Relaxed crystal structures

CaMgSiS4 (Pnma), relaxed in r2SCAN:
{"group": "Pbnm", "cell": {"a": 6.005, "b": 13.456, "c": 7.832}, "sites": [["Mg", "4a", 0, 0, 0], ["Ca", "4c", 0.981, 0.2691, 0.25], ["Si", "4c", 0.3955, 0.0816, 0.25], ["S", "4c", 0.7457, 0.0825, 0.25], ["S", "4c", 0.26, 0.4379, 0.25], ["S", "8d", 0.2523, 0.1539, 0.0328]]}

CaSiN2 (P212121), relaxed in HSEsol:
{"group": "P2_12_12_1", "cell": {"a": 5.17, "b": 5.3, "c": 7.053}, "sites": [["Ca", "4a", 0.0425, 0.1197, 0.1084], ["Si", "4a", 0.0384, 0.6782, 0.8721], ["N", "4a", 0.0564, 0.3574, 0.8222], ["N", "4a", 0.1577, 0.2114, 0.4314]]}
